Relaxed structures from a DFT study of an adlayer of acac on Ru(10-15)

They can include metastable forms and reference structures, such as a clean host or a free molecule. Learned potentials proposed many of the starting structures, and made any amorphous part.

A slab (C35H49O14Ru100), relaxed in rev-vdW-DF2 with the first 50 atoms held:
198
Lattice="14.2115 0 0 -6.4626 11.9131 0 0 0 27.5" pbc="T T F"
Ru 7.378 0.919 6
Ru 6.086 3.301 6
Ru 4.793 5.684 6
Ru 3.501 8.067 6
Ru 2.208 10.449 6
Ru 0.273 0.148 6.134
Ru -1.02 2.53 6.134
Ru -2.312 4.913 6.134
Ru -3.605 7.296 6.134
Ru -4.897 9.678 6.134
Ru 4.793 1.058 6.803
Ru 3.501 3.441 6.803
Ru 2.208 5.824 6.803
Ru 0.916 8.206 6.803
Ru -0.377 10.589 6.803
Ru 11.899 0.287 6.937
Ru 10.607 2.67 6.937
Ru 9.314 5.053 6.937
Ru 8.022 7.435 6.937
Ru 6.729 9.818 6.937
Ru 2.208 1.198 7.607
Ru 0.916 3.581 7.607
Ru -0.377 5.963 7.607
Ru -1.669 8.346 7.607
Ru -2.962 10.729 7.607
Ru 9.314 0.427 7.741
Ru 8.022 2.81 7.741
Ru 6.729 5.192 7.741
Ru 5.437 7.575 7.741
Ru 4.144 9.957 7.741
Ru -0.377 1.338 8.41
Ru -1.669 3.72 8.41
Ru -2.962 6.103 8.41
Ru -4.254 8.485 8.41
Ru -5.547 10.868 8.41
Ru 6.729 0.567 8.544
Ru 5.437 2.949 8.544
Ru 4.144 5.332 8.544
Ru 2.852 7.714 8.544
Ru 1.559 10.097 8.544
Ru 11.25 1.477 9.214
Ru 9.957 3.86 9.214
Ru 8.665 6.242 9.214
Ru 7.372 8.625 9.214
Ru 6.08 11.008 9.214
Ru 4.144 0.706 9.348
Ru 2.852 3.089 9.348
Ru 1.559 5.471 9.348
Ru 0.267 7.854 9.348
Ru -1.026 10.237 9.348
Ru 8.665 1.619 10.013
Ru 7.37 3.993 10.039
Ru 6.088 6.369 10.001
Ru 4.785 8.773 9.993
Ru 3.509 11.156 10.005
Ru 1.583 0.86 10.139
Ru 0.293 3.241 10.137
Ru -1.009 5.628 10.133
Ru -2.298 8.007 10.14
Ru -3.596 10.384 10.128
Ru 6.08 1.753 10.829
Ru 4.806 4.121 10.816
Ru 3.504 6.523 10.787
Ru 2.204 8.901 10.759
Ru 0.905 11.3 10.778
Ru 13.167 0.987 10.95
Ru 11.89 3.363 10.923
Ru 10.598 5.769 10.916
Ru 9.303 8.122 10.924
Ru 7.976 10.52 10.938
Ru 2.197 4.269 11.647
Ru 0.897 6.653 11.648
Ru -0.41 9.027 11.635
Ru -1.712 11.43 11.643
Ru 10.588 1.134 11.734
Ru 3.496 1.897 11.656
Ru 9.312 3.504 11.697
Ru 8.024 5.885 11.694
Ru 6.708 8.261 11.668
Ru 5.424 10.655 11.711
Ru 0.887 2.012 12.326
Ru -0.429 4.413 12.346
Ru -1.714 6.801 12.322
Ru -3.011 9.153 12.338
Ru -4.308 11.531 12.304
Ru 7.993 1.225 12.464
Ru 5.409 5.983 12.47
Ru 4.138 8.386 12.485
Ru 2.803 10.739 12.465
Ru 6.725 3.576 12.587
Ru 11.27 4.648 13.083
Ru 9.989 6.977 13.127
Ru 8.614 9.284 13.068
Ru 7.367 11.746 13.144
Ru 12.512 2.255 13.15
Ru 2.857 6.191 13.224
Ru 1.599 8.597 13.236
Ru 5.423 1.374 13.35
Ru 4.098 3.756 13.301
Ru 0.262 10.944 13.258
H 9.44 3.997 14.143
O -0.396 3.565 14.343
H 5.531 5.71 14.326
O 0.933 0.918 14.411
O -3.958 9.772 14.381
C 6.107 7.926 14.518
O 7.181 8.629 14.521
O 2.583 10.176 14.507
H 7.305 6.15 14.649
C 4.805 8.575 14.635
O 7.092 3.592 14.818
C 6.268 6.461 14.789
H 4.916 9.645 14.833
H 9.399 0.751 14.933
C 1.57 10.998 14.947
O 6.484 11.148 14.937
O 11.735 1.793 15.031
O 0.625 8.075 14.984
O 11.439 5.013 15.112
O 3.285 6.786 15.149
O 9.389 7.086 15.12
C 9.346 4.071 15.245
O 4.102 4.098 15.328
C 3.791 7.91 15.447
C 8.557 0.37 15.536
O 5.446 1.295 15.511
H 1.356 5.06 15.54
H -0.145 5.971 15.504
C 0.377 10.395 15.509
H -3.229 11.881 15.524
H 7.771 1.131 15.585
H 2.832 2.034 15.571
C -0.42 3.874 15.599
C 1.018 0.947 15.701
C 8.048 3.782 15.655
C 0.094 9.016 15.675
C -3.847 9.858 15.672
H 5.959 6.245 15.829
C 10.463 4.643 15.871
H -1.977 10.758 15.919
C 0.34 5.098 15.969
C -3.025 10.997 16.134
H -0.205 11.077 16.113
C 6.957 11.22 16.122
C 12.106 2.155 16.203
C 9.182 7.732 16.199
C 1.992 1.915 16.266
H -1.747 8.073 16.27
H 1.529 2.903 16.383
C 0.282 0.108 16.533
C -1.115 3.099 16.525
C -4.448 8.967 16.549
H 8.941 0.182 16.558
C 4.212 3.934 16.587
C 5.316 1.642 16.733
C -0.86 8.534 16.738
H 3.272 9.587 16.694
C 3.358 8.497 16.765
H 6.5 9.32 16.939
H 8.062 6.069 17.021
H 11.13 0.492 17.143
C 7.727 3.651 17.126
H 0.393 5.242 17.058
H 2.883 5.563 17.099
H 2.399 8.063 17.074
H 5.182 10.48 17.088
C 4.717 2.805 17.241
C 8.238 7.128 17.217
H 7.267 7.643 17.154
C 6.27 10.371 17.158
H -3.155 11.209 17.203
H 2.345 1.594 17.252
C 11.302 1.555 17.333
C 10.697 4.949 17.332
H -0.36 7.746 17.321
H 10.31 2.031 17.36
H 7.577 2.589 17.363
H 6.794 4.168 17.378
H -2.555 5.474 17.412
H -1.184 9.329 17.42
C 3.782 5.076 17.489
H 4.573 5.846 17.521
H 4.117 8.264 17.534
H 0.512 0.14 17.599
H 6.919 0.438 17.597
H -0.97 3.334 17.58
H -4.499 9.261 17.6
C 5.881 0.72 17.816
H 8.54 4.015 17.759
H 9.918 5.588 17.754
H 10.743 4.04 17.945
H -1.161 11.702 17.887
H 8.607 7.273 18.243
H 6.601 10.609 18.177
H 11.794 1.686 18.306
H 4.714 2.878 18.329
H 3.613 4.728 18.517
H 5.852 1.206 18.799

A slab (C40H56O16Ru100), relaxed in rev-vdW-DF2 with the first 50 atoms held:
212
Lattice="14.2115 0 0 -6.4626 11.9131 0 0 0 27.5" pbc="T T F"
Ru 7.378 0.919 6
Ru 6.086 3.301 6
Ru 4.793 5.684 6
Ru 3.501 8.067 6
Ru 2.208 10.449 6
Ru 0.273 0.148 6.134
Ru -1.02 2.53 6.134
Ru -2.312 4.913 6.134
Ru -3.605 7.296 6.134
Ru -4.897 9.678 6.134
Ru 4.793 1.058 6.803
Ru 3.501 3.441 6.803
Ru 2.208 5.824 6.803
Ru 0.916 8.206 6.803
Ru -0.377 10.589 6.803
Ru 11.899 0.287 6.937
Ru 10.607 2.67 6.937
Ru 9.314 5.053 6.937
Ru 8.022 7.435 6.937
Ru 6.729 9.818 6.937
Ru 2.208 1.198 7.607
Ru 0.916 3.581 7.607
Ru -0.377 5.963 7.607
Ru -1.669 8.346 7.607
Ru -2.962 10.729 7.607
Ru 9.314 0.427 7.741
Ru 8.022 2.81 7.741
Ru 6.729 5.192 7.741
Ru 5.437 7.575 7.741
Ru 4.144 9.957 7.741
Ru -0.377 1.338 8.41
Ru -1.669 3.72 8.41
Ru -2.962 6.103 8.41
Ru -4.254 8.485 8.41
Ru -5.547 10.868 8.41
Ru 6.729 0.567 8.544
Ru 5.437 2.949 8.544
Ru 4.144 5.332 8.544
Ru 2.852 7.714 8.544
Ru 1.559 10.097 8.544
Ru 11.25 1.477 9.214
Ru 9.957 3.86 9.214
Ru 8.665 6.242 9.214
Ru 7.372 8.625 9.214
Ru 6.08 11.008 9.214
Ru 4.144 0.706 9.348
Ru 2.852 3.089 9.348
Ru 1.559 5.471 9.348
Ru 0.267 7.854 9.348
Ru -1.026 10.237 9.348
Ru 8.667 1.625 10.012
Ru 7.384 3.993 10.015
Ru 6.085 6.377 10.012
Ru 4.781 8.76 10.011
Ru 3.499 11.146 9.983
Ru 1.574 0.866 10.139
Ru 0.273 3.248 10.142
Ru -1.024 5.619 10.148
Ru -2.325 7.985 10.118
Ru -3.607 10.394 10.124
Ru 6.078 1.749 10.807
Ru 4.786 4.14 10.802
Ru 3.488 6.511 10.809
Ru 2.192 8.89 10.772
Ru 0.888 11.303 10.792
Ru 13.18 0.989 10.942
Ru 9.281 8.123 10.945
Ru 8.027 10.512 10.935
Ru 11.897 3.375 10.994
Ru 10.62 5.742 10.98
Ru 3.482 1.918 11.617
Ru 2.207 4.248 11.647
Ru 0.896 6.624 11.591
Ru -0.434 9.041 11.551
Ru -1.688 11.39 11.587
Ru 10.591 1.105 11.695
Ru 9.3 3.503 11.72
Ru 8.024 5.878 11.696
Ru 6.725 8.268 11.685
Ru 5.434 10.66 11.691
Ru -3.062 9.166 12.319
Ru -4.274 11.598 12.347
Ru 0.88 2.043 12.361
Ru -0.409 4.464 12.368
Ru -1.668 6.838 12.373
Ru 2.799 10.779 12.414
Ru 7.996 1.234 12.501
Ru 6.664 3.611 12.472
Ru 5.376 6.023 12.458
Ru 4.048 8.426 12.486
Ru 9.94 6.93 13.139
Ru 8.555 9.294 13.134
Ru 7.392 11.697 13.079
Ru 12.494 2.083 13.168
Ru 11.235 4.597 13.204
Ru 1.487 8.492 13.229
Ru 5.355 1.28 13.313
Ru 4.197 3.794 13.331
Ru 2.828 6.135 13.305
Ru 0.183 10.803 13.297
H -2.651 10.219 13.811
O 3.418 0.424 14.143
O -0.406 8.012 14.136
H 2.363 10.534 14.224
O 1.546 2.491 14.339
H 6.128 7.483 14.264
O 6.196 4.044 14.431
O 1.079 5.43 14.407
H 7.607 6.508 14.444
O 4.569 9.087 14.388
O 8.659 1.246 14.487
H -1.034 3.318 14.451
C -0.774 9.293 14.48
C 3.334 11.101 14.527
H -2.755 8.517 14.643
C -2.24 9.481 14.595
H 8.601 4.829 15.048
C 6.826 7.045 15.01
C 4.332 10.193 14.983
H 0.987 0.108 15.114
C -0.637 2.441 15.104
O 3.674 6.548 15.139
O 7.953 9.151 15.108
C 9.302 0.39 15.161
O 11.551 1.501 15.162
O 10.118 7.23 15.157
O 5.921 1.364 15.339
C 0.76 2.489 15.332
O 11.019 4.388 15.268
H -1.242 5.947 15.305
O 1.933 8.698 15.289
H -4.632 10.508 15.308
C 3.108 0.276 15.391
H 8.551 3.108 15.386
H -2.515 10.046 15.492
C 0.019 10.042 15.469
O 3.803 3.757 15.643
C 6.7 4.085 15.616
C 0.846 5.745 15.636
C 8.167 4.082 15.728
H 6.266 6.365 15.654
H 6.223 10.804 15.683
C -4.655 11.54 15.683
C 12.616 1.727 15.843
C 7.428 8.171 15.775
C 1.173 9.428 16.003
C -0.565 5.638 16.112
C 5.266 10.451 16.106
H -0.552 10.693 16.133
C 3.117 6.554 16.287
C 5.272 1.061 16.395
H -0.811 4.597 16.368
C -3.803 7.15 16.401
C 3.959 0.571 16.459
C 10.842 4.685 16.5
C 9.154 0.569 16.643
H 2.395 2.705 16.599
C 1.799 6.18 16.559
H 5.505 9.508 16.609
C 1.327 2.549 16.708
C 4.491 3.951 16.694
C 5.882 4.16 16.734
H -4.908 11.49 16.746
H 8.473 4.287 16.759
H -4.282 9.222 16.834
H 4.913 11.181 16.824
H 8.184 0.118 16.887
H 9.086 1.631 16.894
H -0.732 6.265 16.997
H 10.721 2.616 17.056
C 10.635 5.947 17.06
H 13.465 0.291 17.236
C 12.827 1.19 17.231
H 4.24 8.118 17.194
C 7.369 8.101 17.173
C -3.657 8.411 17.216
H -2.599 8.728 17.192
H 9.911 0.077 17.256
H 1.137 1.62 17.26
H 0.877 3.376 17.279
C 3.97 7.076 17.413
H 3.559 0.37 17.455
C 10.911 3.578 17.525
H 4.909 6.511 17.466
C 1.503 9.513 17.468
H 6.892 1.81 17.618
H 1.442 6.335 17.579
H 7.007 7.147 17.559
H 2.576 9.688 17.628
H 11.873 0.922 17.694
C 6.002 1.186 17.719
H 6.364 4.277 17.705
H -0.901 1.943 17.863
H 1.258 8.54 17.922
O 7.896 10.305 17.932
H 11.908 3.562 17.991
H 2.861 4.46 18.038
H 0.916 10.283 17.982
H 6.299 0.185 18.072
C 3.806 3.907 18.058
H 10.682 5.995 18.15
C 7.612 9.11 18.158
H 3.571 2.867 18.331
H 10.182 3.75 18.33
H -3.917 8.22 18.265
H 3.458 7.026 18.382
H 5.346 1.607 18.492
H 4.461 4.324 18.834
C 7.422 8.679 19.61
H 7.562 7.599 19.759
H 6.398 8.937 19.931
H 8.117 9.241 20.249

A slab (C40H56O16Ru100), relaxed in rev-vdW-DF2 with the first 50 atoms held:
212
Lattice="14.2115 0 0 -6.4626 11.9131 0 0 0 27.5" pbc="T T F"
Ru 7.378 0.919 6
Ru 6.086 3.301 6
Ru 4.793 5.684 6
Ru 3.501 8.067 6
Ru 2.208 10.449 6
Ru 0.273 0.148 6.134
Ru -1.02 2.53 6.134
Ru -2.312 4.913 6.134
Ru -3.605 7.296 6.134
Ru -4.897 9.678 6.134
Ru 4.793 1.058 6.803
Ru 3.501 3.441 6.803
Ru 2.208 5.824 6.803
Ru 0.916 8.206 6.803
Ru -0.377 10.589 6.803
Ru 11.899 0.287 6.937
Ru 10.607 2.67 6.937
Ru 9.314 5.053 6.937
Ru 8.022 7.435 6.937
Ru 6.729 9.818 6.937
Ru 2.208 1.198 7.607
Ru 0.916 3.581 7.607
Ru -0.377 5.963 7.607
Ru -1.669 8.346 7.607
Ru -2.962 10.729 7.607
Ru 9.314 0.427 7.741
Ru 8.022 2.81 7.741
Ru 6.729 5.192 7.741
Ru 5.437 7.575 7.741
Ru 4.144 9.957 7.741
Ru -0.377 1.338 8.41
Ru -1.669 3.72 8.41
Ru -2.962 6.103 8.41
Ru -4.254 8.485 8.41
Ru -5.547 10.868 8.41
Ru 6.729 0.567 8.544
Ru 5.437 2.949 8.544
Ru 4.144 5.332 8.544
Ru 2.852 7.714 8.544
Ru 1.559 10.097 8.544
Ru 11.25 1.477 9.214
Ru 9.957 3.86 9.214
Ru 8.665 6.242 9.214
Ru 7.372 8.625 9.214
Ru 6.08 11.008 9.214
Ru 4.144 0.706 9.348
Ru 2.852 3.089 9.348
Ru 1.559 5.471 9.348
Ru 0.267 7.854 9.348
Ru -1.026 10.237 9.348
Ru 8.671 1.623 10.013
Ru 7.383 3.993 10.013
Ru 6.083 6.378 10.014
Ru 4.783 8.755 10.011
Ru 3.497 11.151 9.984
Ru 1.58 0.858 10.137
Ru 0.275 3.244 10.144
Ru -1.02 5.619 10.145
Ru -2.324 7.984 10.116
Ru -3.61 10.395 10.13
Ru 6.074 1.748 10.811
Ru 4.778 4.137 10.797
Ru 3.487 6.511 10.816
Ru 2.198 8.892 10.774
Ru 0.886 11.302 10.79
Ru 13.187 0.983 10.918
Ru 9.281 8.117 10.95
Ru 8.032 10.507 10.929
Ru 11.88 3.393 10.954
Ru 10.619 5.738 10.99
Ru 3.474 1.912 11.635
Ru 0.901 6.624 11.597
Ru -0.434 9.04 11.551
Ru -1.703 11.397 11.599
Ru 10.614 1.12 11.691
Ru 9.304 3.501 11.72
Ru 2.198 4.245 11.662
Ru 8.026 5.881 11.695
Ru 6.735 8.272 11.681
Ru 5.421 10.655 11.686
Ru -3.064 9.165 12.32
Ru 0.854 2.02 12.358
Ru -0.429 4.434 12.365
Ru -1.663 6.838 12.368
Ru 2.802 10.778 12.42
Ru -4.303 11.57 12.355
Ru 8.002 1.229 12.49
Ru 6.665 3.622 12.465
Ru 5.371 6.012 12.455
Ru 4.057 8.428 12.492
Ru 12.536 2.139 13.108
Ru 9.94 6.913 13.141
Ru 7.288 11.68 13.094
Ru 11.231 4.528 13.222
Ru 1.499 8.505 13.227
Ru 8.612 9.312 13.158
Ru 5.394 1.308 13.313
Ru 4.19 3.789 13.332
Ru 2.838 6.15 13.325
Ru 0.183 10.814 13.291
H -2.711 10.238 13.815
O -0.428 8.037 14.086
H 6.236 7.719 14.245
H 2.343 10.666 14.204
O 3.643 0.538 14.351
O 8.772 1.314 14.419
O 1.275 2.334 14.379
O 6.133 4.211 14.39
O 1.091 5.505 14.419
H 7.59 6.584 14.4
O 4.55 9.092 14.41
C -0.809 9.311 14.45
C 3.375 11.131 14.536
H -2.787 8.507 14.614
C -2.28 9.478 14.576
C 6.86 7.178 14.981
C 9.515 0.503 15.061
C -1.012 2.134 15.146
H 8.534 4.971 15.14
C 4.245 10.124 15.082
O 7.092 11.685 15.11
O 6.211 1.511 15.214
O 3.695 6.515 15.198
O 10.198 7.019 15.155
O 8.213 9.13 15.181
C 0.42 2.545 15.273
O 1.929 8.736 15.29
H 8.417 3.239 15.382
O 10.98 4.167 15.403
C -0.017 10.05 15.441
H -4.616 10.919 15.418
O 3.706 3.594 15.526
H -1.107 4.97 15.512
H -2.568 10.015 15.483
C 3.511 0.358 15.621
C 6.585 4.223 15.602
C 0.838 5.835 15.639
H 6.212 6.53 15.573
H -1.064 6.713 15.742
C 13.295 0.795 15.806
H 12.597 2.807 15.766
C 8.051 4.206 15.765
C 7.58 8.188 15.807
H 1.466 0.583 16.044
C 1.149 9.472 15.98
C -0.59 5.77 16.055
H -0.589 10.704 16.099
C -4.245 11.707 16.088
C 3.13 6.515 16.342
C 9.965 1.026 16.382
H 11.055 1.041 16.416
C 5.755 1.167 16.355
H 1.741 3.744 16.391
C -3.753 6.996 16.406
C 4.862 10.114 16.448
H 5.943 10.28 16.358
H 9.594 2.044 16.495
C 4.491 0.619 16.589
C 0.915 3.062 16.581
C 4.364 3.806 16.598
C 10.912 4.541 16.628
C 1.782 6.232 16.586
C 5.714 4.201 16.683
H 8.343 4.352 16.813
H -4.124 9.1 16.763
H 4.744 9.104 16.849
H -0.706 5.658 17.14
C 10.635 5.816 17.128
H -2.446 8.545 17.072
H 4.434 10.833 17.147
H -4.204 11.326 17.114
H 9.604 0.411 17.22
H 1.32 2.224 17.17
H 0.122 3.535 17.171
H 5.01 7.091 17.236
C 7.508 8.024 17.197
C -3.516 8.28 17.154
C 13.29 0.629 17.306
H 7.365 2.166 17.384
H 11.684 2.635 17.4
C 1.463 9.623 17.444
C 6.709 1.301 17.518
C 3.978 6.893 17.535
H 7.031 7.092 17.503
H 4.236 0.366 17.619
H 7.347 0.406 17.553
H 1.423 6.365 17.609
H 2.505 9.931 17.607
H 7.537 11.748 17.588
H 12.314 0.3 17.689
H 6.153 4.304 17.675
H -0.677 1.564 17.82
C 11.218 3.551 17.751
C 3.686 3.543 17.937
H 1.338 8.634 17.915
H 0.779 10.321 17.939
H 3.321 2.51 17.971
H 3.56 7.79 18.016
H 2.821 4.206 18.079
H 10.728 5.933 18.209
H -3.735 8.148 18.221
O 8.363 10.034 18.167
H 10.29 3.282 18.283
H 3.97 6.098 18.293
C 7.86 8.897 18.272
H 6.175 1.38 18.475
H 11.881 4.025 18.489
H 4.389 3.695 18.766
H 7.511 7.287 19.734
C 7.529 8.385 19.673
H 6.532 8.756 19.966
H 8.255 8.791 20.389

A slab (C40H56O16Ru100), relaxed in rev-vdW-DF2 with the first 50 atoms held:
212
Lattice="14.2115 0 0 -6.4626 11.9131 0 0 0 27.5" pbc="T T F"
Ru 7.378 0.919 6
Ru 6.086 3.301 6
Ru 4.793 5.684 6
Ru 3.501 8.067 6
Ru 2.208 10.449 6
Ru 0.273 0.148 6.134
Ru -1.02 2.53 6.134
Ru -2.312 4.913 6.134
Ru -3.605 7.296 6.134
Ru -4.897 9.678 6.134
Ru 4.793 1.058 6.803
Ru 3.501 3.441 6.803
Ru 2.208 5.824 6.803
Ru 0.916 8.206 6.803
Ru -0.377 10.589 6.803
Ru 11.899 0.287 6.937
Ru 10.607 2.67 6.937
Ru 9.314 5.053 6.937
Ru 8.022 7.435 6.937
Ru 6.729 9.818 6.937
Ru 2.208 1.198 7.607
Ru 0.916 3.581 7.607
Ru -0.377 5.963 7.607
Ru -1.669 8.346 7.607
Ru -2.962 10.729 7.607
Ru 9.314 0.427 7.741
Ru 8.022 2.81 7.741
Ru 6.729 5.192 7.741
Ru 5.437 7.575 7.741
Ru 4.144 9.957 7.741
Ru -0.377 1.338 8.41
Ru -1.669 3.72 8.41
Ru -2.962 6.103 8.41
Ru -4.254 8.485 8.41
Ru -5.547 10.868 8.41
Ru 6.729 0.567 8.544
Ru 5.437 2.949 8.544
Ru 4.144 5.332 8.544
Ru 2.852 7.714 8.544
Ru 1.559 10.097 8.544
Ru 11.25 1.477 9.214
Ru 9.957 3.86 9.214
Ru 8.665 6.242 9.214
Ru 7.372 8.625 9.214
Ru 6.08 11.008 9.214
Ru 4.144 0.706 9.348
Ru 2.852 3.089 9.348
Ru 1.559 5.471 9.348
Ru 0.267 7.854 9.348
Ru -1.026 10.237 9.348
Ru 8.667 1.625 10.012
Ru 7.384 3.993 10.015
Ru 6.085 6.377 10.012
Ru 4.781 8.76 10.011
Ru 3.499 11.146 9.983
Ru 1.574 0.866 10.139
Ru 0.273 3.248 10.142
Ru -1.024 5.619 10.148
Ru -2.325 7.985 10.118
Ru -3.607 10.394 10.125
Ru 6.078 1.749 10.807
Ru 4.786 4.14 10.802
Ru 3.488 6.511 10.808
Ru 2.192 8.89 10.772
Ru 0.888 11.304 10.792
Ru 13.18 0.99 10.942
Ru 9.281 8.123 10.945
Ru 8.027 10.513 10.935
Ru 11.897 3.375 10.994
Ru 10.62 5.742 10.98
Ru 3.482 1.918 11.617
Ru 2.207 4.248 11.647
Ru 0.896 6.624 11.591
Ru -0.434 9.041 11.551
Ru -1.688 11.39 11.587
Ru 10.591 1.105 11.695
Ru 9.3 3.504 11.72
Ru 8.024 5.878 11.696
Ru 6.725 8.268 11.685
Ru 5.434 10.661 11.691
Ru -3.062 9.167 12.319
Ru -4.274 11.598 12.347
Ru 0.88 2.044 12.361
Ru -0.409 4.464 12.368
Ru -1.668 6.838 12.374
Ru 2.799 10.779 12.414
Ru 7.996 1.234 12.501
Ru 6.664 3.611 12.472
Ru 5.376 6.023 12.458
Ru 4.048 8.426 12.487
Ru 9.939 6.93 13.139
Ru 8.555 9.294 13.134
Ru 7.392 11.697 13.079
Ru 12.494 2.084 13.168
Ru 11.235 4.597 13.204
Ru 1.488 8.492 13.229
Ru 5.355 1.281 13.313
Ru 4.197 3.794 13.331
Ru 2.828 6.136 13.305
Ru 0.183 10.803 13.297
H -2.65 10.22 13.81
O 3.419 0.424 14.143
O -0.406 8.012 14.136
H 2.364 10.533 14.225
O 1.546 2.491 14.339
H 6.128 7.485 14.264
O 6.196 4.045 14.43
O 1.08 5.43 14.407
H 7.607 6.509 14.445
O 4.569 9.087 14.388
O 8.66 1.247 14.487
H -1.034 3.32 14.452
C -0.774 9.293 14.48
C 3.334 11.101 14.527
H -2.755 8.518 14.642
C -2.24 9.482 14.594
H 8.601 4.827 15.047
C 6.825 7.046 15.011
C 4.333 10.193 14.983
H 0.988 0.109 15.114
C -0.637 2.443 15.104
O 3.674 6.548 15.138
O 7.953 9.151 15.109
C 9.303 0.39 15.161
O 11.551 1.503 15.162
O 10.118 7.231 15.156
O 5.921 1.365 15.339
C 0.76 2.489 15.332
O 11.018 4.388 15.268
H -1.242 5.938 15.301
O 1.934 8.698 15.289
H -4.631 10.509 15.307
C 3.109 0.276 15.391
H 8.55 3.108 15.389
H -2.515 10.046 15.491
C 0.019 10.042 15.469
O 3.802 3.757 15.642
C 6.699 4.086 15.616
C 0.846 5.745 15.636
C 8.166 4.082 15.729
H 6.265 6.367 15.654
H 6.224 10.805 15.682
C -4.654 11.54 15.683
C 12.616 1.729 15.843
C 7.428 8.171 15.776
C 1.173 9.428 16.003
C -0.565 5.639 16.111
C 5.267 10.453 16.106
H -0.552 10.693 16.133
C 3.117 6.555 16.287
C 5.273 1.062 16.395
H -0.809 4.6 16.378
C -3.802 7.152 16.4
C 3.96 0.571 16.459
C 10.842 4.686 16.5
C 9.154 0.569 16.643
H 2.396 2.702 16.599
C 1.799 6.18 16.559
H 5.505 9.51 16.61
C 1.328 2.547 16.708
C 4.489 3.952 16.693
C 5.88 4.161 16.734
H -4.907 11.49 16.746
H 8.471 4.29 16.76
H -4.282 9.223 16.834
H 4.915 11.184 16.823
H 8.182 0.119 16.885
H 9.087 1.63 16.895
H -0.734 6.275 16.99
H 10.719 2.618 17.056
C 10.636 5.949 17.06
H 13.463 0.293 17.237
C 12.826 1.192 17.231
H 4.239 8.119 17.193
C 7.369 8.101 17.174
C -3.657 8.413 17.215
H -2.599 8.731 17.19
H 9.909 0.074 17.256
H 1.136 1.619 17.259
H 0.88 3.375 17.28
C 3.97 7.078 17.412
H 3.56 0.371 17.455
C 10.909 3.579 17.525
H 4.909 6.513 17.466
C 1.503 9.514 17.469
H 6.893 1.812 17.618
H 1.442 6.336 17.578
H 7.008 7.147 17.56
H 2.576 9.688 17.628
H 11.871 0.924 17.694
C 6.002 1.188 17.719
H 6.362 4.278 17.705
H -0.902 1.946 17.863
H 1.257 8.54 17.922
O 7.896 10.306 17.929
H 11.905 3.563 17.992
H 2.859 4.461 18.037
H 0.917 10.284 17.982
H 6.3 0.187 18.073
C 3.805 3.908 18.057
H 10.683 5.997 18.15
C 7.612 9.111 18.157
H 3.57 2.869 18.331
H 10.179 3.753 18.329
H -3.915 8.222 18.265
H 3.457 7.028 18.381
H 5.346 1.61 18.492
H 4.459 4.326 18.833
C 7.433 8.686 19.613
H 7.449 7.596 19.752
H 6.467 9.069 19.981
H 8.219 9.151 20.224
